Relaxed point defects in CaZnTi2O6 (R3)

Each is one defect in a periodic cell, named by the atoms that it adds and removes. Nearby atoms may have rearranged, and its site needn't be the most stable one. Unless it was free, the lattice is the bulk crystal's, which may come from another functional.

One O vacancy (Ca8O47Ti16Zn8), relaxed in r2SCAN:
79
Lattice="5.1816 8.9747 0 5.1816 -8.9747 0 0 5.9832 -9.5853" pbc="T T T"
Ca 5.154 5.912 -9.543
O 4.223 -1.192 -8.787
O 6.672 -0.287 -8.782
O 4.687 1.399 -8.783
O 6.751 3.36 -8.781
O 9.205 4.201 -8.791
O 2.135 5.936 -8.765
O 7.252 5.928 -8.787
O 4.215 7.83 -8.803
O 6.706 8.749 -8.799
O 4.671 10.404 -8.795
O 1.528 3.372 -8.721
O 4.062 4.142 -8.732
Ti 7.775 7.497 -7.96
Ti 5.17 2.968 -7.895
Ti 2.605 7.479 -7.921
Ti 5.138 11.97 -7.909
Ti 5.194 -0.017 -7.394
Ti 2.569 4.482 -7.426
Ti 7.747 4.497 -7.374
Ti 5.173 8.975 -7.41
O 6.149 -1.433 -6.574
O 3.47 -0.118 -6.577
O 3.513 3.026 -6.55
O 8.697 3.073 -6.553
O 0.851 4.392 -6.552
O 3.362 6.026 -6.577
O 8.507 6.037 -6.573
O 6.139 7.555 -6.602
O 3.473 8.865 -6.578
O 5.888 10.527 -6.574
O 5.927 1.52 -6.547
O 6.04 4.354 -6.55
Zn 2.53 1.471 -5.793
Zn 5.159 -2.989 -5.711
Zn 7.768 1.498 -5.672
Zn 5.183 5.982 -5.703
Ca 2.588 -1.463 -4.837
Ca 5.11 2.938 -4.79
Ca 0.01 2.994 -4.818
Ca 2.595 7.455 -4.847
O 1.55 0.413 -4.063
O 4.184 -4.158 -3.995
O 6.674 -3.292 -3.991
O 4.712 -1.595 -4.028
O 6.796 0.345 -4.012
O 9.213 1.234 -3.992
O 2.126 2.949 -4.003
O 7.223 2.918 -3.968
O 4.197 4.853 -3.994
O 6.665 5.715 -4.002
O 4.687 7.422 -4.032
O 4.057 1.141 -3.822
Ti 5.15 8.984 -3.168
Ti 5.263 -0.071 -3.133
Ti 7.75 4.483 -3.149
Ti 2.613 4.55 -3.108
Ti 2.515 1.613 -2.678
Ti 5.161 -3.036 -2.607
Ti 7.762 1.511 -2.564
Ti 5.197 5.991 -2.611
O 6.123 -4.433 -1.779
O 3.452 -3.073 -1.835
O 5.92 -1.458 -1.782
O 8.724 0.067 -1.787
O 6.038 1.327 -1.752
O 0.854 1.39 -1.799
O 3.346 3.023 -1.764
O 8.507 3.048 -1.767
O 6.126 4.562 -1.791
O 3.457 5.878 -1.791
O 5.939 7.543 -1.843
Zn 2.773 -1.093 -1.527
Zn 7.769 -1.476 -0.861
Zn 5.206 2.979 -0.864
Zn 5.147 -6 -0.845
Ca 7.754 -4.475 -0.012
Ca 2.591 -4.326 -0.047
Ca 0.072 -0.069 -0.039
